Relaxed structures from a DFT study of CHCC adsorbed on Al/Ir-terminated IrAl(110)

They can include metastable forms and reference structures, such as a clean host or a free molecule. Learned potentials proposed many of the starting structures, and made any amorphous part.

A slab (Al32C3HIr32), relaxed in rev-vdW-DF2 with the first 32 atoms held:
68
Lattice="10.4141 0 0 -3.4714 9.8185 0 0 0 22.5" pbc="T T F"
Ir 0.868 1.227 6
Al 3.471 1.227 6
Ir 6.075 1.227 6
Al 8.678 1.227 6
Al 0 3.682 6
Ir 2.603 3.682 6
Al 5.207 3.682 6
Ir 7.81 3.682 6
Ir -0.868 6.136 6
Al 1.736 6.136 6
Ir 4.339 6.136 6
Al 6.943 6.136 6
Al -1.736 8.591 6
Ir 0.868 8.591 6
Al 3.471 8.591 6
Ir 6.075 8.591 6
Al 0 0 8.126
Ir 2.603 0 8.126
Al 5.207 0 8.126
Ir 7.81 0 8.126
Ir -0.868 2.455 8.126
Al 1.736 2.455 8.126
Ir 4.339 2.455 8.126
Al 6.943 2.455 8.126
Al -1.736 4.909 8.126
Ir 0.868 4.909 8.126
Al 3.471 4.909 8.126
Ir 6.075 4.909 8.126
Ir -2.603 7.364 8.126
Al 0 7.364 8.126
Ir 2.603 7.364 8.126
Al 5.207 7.364 8.126
Ir 0.888 1.227 10.188
Ir 6.081 1.211 10.221
Al 0.011 3.699 10.224
Ir 2.616 3.668 10.201
Ir 7.796 3.683 10.191
Ir -0.869 6.121 10.187
Ir 4.348 6.141 10.201
Ir 0.853 8.612 10.236
Al 3.465 1.21 10.326
Al 8.645 1.248 10.28
Al 5.204 3.671 10.263
Al 1.742 6.131 10.275
Al 6.94 6.131 10.275
Al -1.729 8.574 10.264
Al 3.474 8.596 10.281
Ir 6.078 8.592 10.254
Ir -0.832 2.578 12.237
Al 10.303 0.231 12.271
Ir 4.348 2.458 12.296
Ir 0.89 4.857 12.274
Ir 6.062 4.891 12.278
Ir -2.444 7.267 12.301
Ir 2.633 7.348 12.274
Ir 7.746 0.016 12.352
Ir -0.944 9.638 12.415
Al 1.779 2.42 12.538
Al 6.968 2.459 12.517
Al 3.47 4.904 12.536
Al 0.111 7.26 12.522
Al 1.684 9.815 12.536
Al 8.679 4.902 12.597
Al 5.244 7.326 12.567
C -2.524 8.9 13.636
C 5.293 8.975 14.072
C 6.667 8.956 14.126
H 4.698 8.853 14.981

A slab (Al32C3HIr32), relaxed in rev-vdW-DF2 with the first 32 atoms held:
68
Lattice="10.4141 0 0 -3.4714 9.8185 0 0 0 22.5" pbc="T T F"
Ir 0.868 1.227 6
Al 3.471 1.227 6
Ir 6.075 1.227 6
Al 8.678 1.227 6
Al 0 3.682 6
Ir 2.603 3.682 6
Al 5.207 3.682 6
Ir 7.81 3.682 6
Ir -0.868 6.136 6
Al 1.736 6.136 6
Ir 4.339 6.136 6
Al 6.943 6.136 6
Al -1.736 8.591 6
Ir 0.868 8.591 6
Al 3.471 8.591 6
Ir 6.075 8.591 6
Al 0 0 8.126
Ir 2.603 0 8.126
Al 5.207 0 8.126
Ir 7.81 0 8.126
Ir -0.868 2.455 8.126
Al 1.736 2.455 8.126
Ir 4.339 2.455 8.126
Al 6.943 2.455 8.126
Al -1.736 4.909 8.126
Ir 0.868 4.909 8.126
Al 3.471 4.909 8.126
Ir 6.075 4.909 8.126
Ir -2.603 7.364 8.126
Al 0 7.364 8.126
Ir 2.603 7.364 8.126
Al 5.207 7.364 8.126
Ir 0.841 1.226 10.222
Ir 6.088 1.218 10.193
Ir 2.604 3.69 10.217
Al 5.215 3.674 10.245
Ir 7.849 3.66 10.225
Ir 4.349 6.133 10.185
Ir 0.878 8.569 10.21
Ir 6.075 8.59 10.191
Al 3.478 1.219 10.264
Al 8.681 1.216 10.266
Al 0.021 3.684 10.284
Ir -0.83 6.11 10.278
Al 1.746 6.137 10.292
Al 6.944 6.139 10.252
Al -1.725 8.586 10.253
Al 3.485 8.592 10.251
Ir 6.069 4.875 12.248
Ir 4.402 2.43 12.266
Ir -2.601 7.383 12.252
Ir 2.696 7.383 12.256
Ir -0.83 9.784 12.265
Ir 4.359 9.807 12.273
Ir -0.712 2.423 12.376
Ir 1.123 4.807 12.397
Al 8.527 4.966 12.432
Al 1.877 2.354 12.527
Al 6.961 2.426 12.466
Al 3.593 4.899 12.542
Al 5.253 7.343 12.535
Al -3.44 9.783 12.532
Al 1.755 9.802 12.523
Al -0.026 7.426 12.68
C -0.67 3.838 13.751
C -0.139 4.94 14.202
C 0.521 6.143 14.169
H 1.279 6.364 14.926

A slab (Al32C3HIr32), relaxed in rev-vdW-DF2 with the first 32 atoms held:
68
Lattice="10.4141 0 0 -3.4714 9.8185 0 0 0 22.5" pbc="T T F"
Ir 0.868 1.227 6
Al 3.471 1.227 6
Ir 6.075 1.227 6
Al 8.678 1.227 6
Al 0 3.682 6
Ir 2.603 3.682 6
Al 5.207 3.682 6
Ir 7.81 3.682 6
Ir -0.868 6.136 6
Al 1.736 6.136 6
Ir 4.339 6.136 6
Al 6.943 6.136 6
Al -1.736 8.591 6
Ir 0.868 8.591 6
Al 3.471 8.591 6
Ir 6.075 8.591 6
Al 0 0 8.126
Ir 2.603 0 8.126
Al 5.207 0 8.126
Ir 7.81 0 8.126
Ir -0.868 2.455 8.126
Al 1.736 2.455 8.126
Ir 4.339 2.455 8.126
Al 6.943 2.455 8.126
Al -1.736 4.909 8.126
Ir 0.868 4.909 8.126
Al 3.471 4.909 8.126
Ir 6.075 4.909 8.126
Ir -2.603 7.364 8.126
Al 0 7.364 8.126
Ir 2.603 7.364 8.126
Al 5.207 7.364 8.126
Ir 6.077 1.227 10.205
Ir 2.602 3.677 10.196
Ir 7.841 3.663 10.205
Ir -0.864 6.134 10.204
Ir 4.342 6.135 10.193
Ir 0.848 8.605 10.213
Ir 6.08 8.594 10.194
Ir 0.866 1.231 10.267
Al 3.477 1.22 10.283
Al 8.674 1.232 10.292
Al -0.006 3.681 10.29
Al 5.216 3.687 10.263
Al 1.741 6.144 10.26
Al 6.943 6.126 10.258
Al -1.726 8.584 10.284
Al 3.467 8.585 10.263
Ir 4.35 2.481 12.269
Ir 0.895 4.926 12.273
Ir 6.066 4.926 12.275
Ir 2.624 7.347 12.277
Ir 7.791 7.334 12.27
Ir 4.33 9.786 12.279
Al 1.753 2.509 12.435
Ir 9.434 2.526 12.438
Ir -0.731 9.738 12.381
Al 6.904 9.758 12.419
Al 6.902 2.471 12.504
Al 8.659 4.937 12.528
Al 0.028 7.325 12.532
Al 1.791 9.798 12.528
Al 3.49 4.926 12.557
Al 5.194 7.343 12.568
C 1.756 0.689 13.861
C -0.477 1.878 14.262
C 0.766 1.298 14.399
H 9.242 1.904 15.109

A slab (Al32C3HIr32), relaxed in rev-vdW-DF2 with the first 32 atoms held:
68
Lattice="10.4141 0 0 -3.4714 9.8185 0 0 0 22.5" pbc="T T F"
Ir 0.868 1.227 6
Al 3.471 1.227 6
Ir 6.075 1.227 6
Al 8.678 1.227 6
Al 0 3.682 6
Ir 2.603 3.682 6
Al 5.207 3.682 6
Ir 7.81 3.682 6
Ir -0.868 6.136 6
Al 1.736 6.136 6
Ir 4.339 6.136 6
Al 6.943 6.136 6
Al -1.736 8.591 6
Ir 0.868 8.591 6
Al 3.471 8.591 6
Ir 6.075 8.591 6
Al 0 0 8.126
Ir 2.603 0 8.126
Al 5.207 0 8.126
Ir 7.81 0 8.126
Ir -0.868 2.455 8.126
Al 1.736 2.455 8.126
Ir 4.339 2.455 8.126
Al 6.943 2.455 8.126
Al -1.736 4.909 8.126
Ir 0.868 4.909 8.126
Al 3.471 4.909 8.126
Ir 6.075 4.909 8.126
Ir -2.603 7.364 8.126
Al 0 7.364 8.126
Ir 2.603 7.364 8.126
Al 5.207 7.364 8.126
Ir 0.907 1.204 10.22
Ir 6.067 1.245 10.212
Al 8.682 1.224 10.248
Ir 2.616 3.669 10.243
Ir 7.807 3.684 10.192
Ir -0.875 6.139 10.202
Ir 4.337 6.13 10.201
Ir 0.828 8.605 10.214
Ir 6.078 8.587 10.199
Al 3.484 1.225 10.279
Al -0.009 3.683 10.266
Al 5.21 3.697 10.274
Al 1.739 6.141 10.253
Al 6.945 6.14 10.258
Al -1.744 8.572 10.295
Al 3.466 8.591 10.269
Ir 7.842 0.008 12.269
Ir 4.458 2.381 12.307
Ir 9.522 2.426 12.26
Ir 6.105 4.933 12.261
Ir 0.846 4.961 12.257
Ir 2.6 7.345 12.266
Ir 7.787 7.34 12.293
Ir 2.675 0.027 12.392
Al 1.605 2.528 12.43
Al 6.983 2.466 12.528
Al -1.724 4.893 12.538
Al -0.017 7.384 12.529
Al 5.189 7.37 12.536
Al 1.821 9.767 12.472
Al 6.937 9.79 12.475
Al 3.507 5.003 12.664
C 3.322 3.455 13.878
C 3.035 2.2 14.137
C 2.406 0.979 14.163
H 1.824 0.663 15.036

A slab (Al32C3HIr32), relaxed in rev-vdW-DF2 with the first 32 atoms held:
68
Lattice="10.4141 0 0 -3.4714 9.8185 0 0 0 22.5" pbc="T T F"
Ir 0.868 1.227 6
Al 3.471 1.227 6
Ir 6.075 1.227 6
Al 8.678 1.227 6
Al 0 3.682 6
Ir 2.603 3.682 6
Al 5.207 3.682 6
Ir 7.81 3.682 6
Ir -0.868 6.136 6
Al 1.736 6.136 6
Ir 4.339 6.136 6
Al 6.943 6.136 6
Al -1.736 8.591 6
Ir 0.868 8.591 6
Al 3.471 8.591 6
Ir 6.075 8.591 6
Al 0 0 8.126
Ir 2.603 0 8.126
Al 5.207 0 8.126
Ir 7.81 0 8.126
Ir -0.868 2.455 8.126
Al 1.736 2.455 8.126
Ir 4.339 2.455 8.126
Al 6.943 2.455 8.126
Al -1.736 4.909 8.126
Ir 0.868 4.909 8.126
Al 3.471 4.909 8.126
Ir 6.075 4.909 8.126
Ir -2.603 7.364 8.126
Al 0 7.364 8.126
Ir 2.603 7.364 8.126
Al 5.207 7.364 8.126
Ir 6.038 1.216 10.17
Ir 2.623 3.659 10.232
Ir 7.807 3.688 10.234
Ir -0.874 6.145 10.193
Ir 4.376 6.126 10.226
Ir 0.852 8.603 10.202
Al 3.463 8.567 10.236
Ir 6.08 8.596 10.201
Al 3.453 1.23 10.303
Al 8.683 1.209 10.277
Ir 0.827 1.27 10.251
Al 0.007 3.698 10.277
Al 5.204 3.684 10.29
Al 1.738 6.144 10.266
Al 6.952 6.156 10.278
Al -1.739 8.616 10.264
Ir 4.303 9.714 12.247
Ir 2.579 0.015 12.297
Al 6.902 2.203 12.259
Ir 0.855 4.941 12.276
Ir -2.601 7.413 12.282
Ir 2.583 7.401 12.273
Ir 9.527 2.475 12.384
Ir 4.386 2.601 12.435
Ir 5.966 4.941 12.401
Al -1.697 5.055 12.436
Al 5.148 0.004 12.548
Al 10.386 0.013 12.52
Al 1.747 2.47 12.547
Al 3.38 5.007 12.497
Al 0.007 7.399 12.56
Al 5.204 7.352 12.587
C 8.156 3.161 13.657
C 6.925 3.571 13.918
C 5.514 3.52 14.011
H 5.027 3.813 14.946
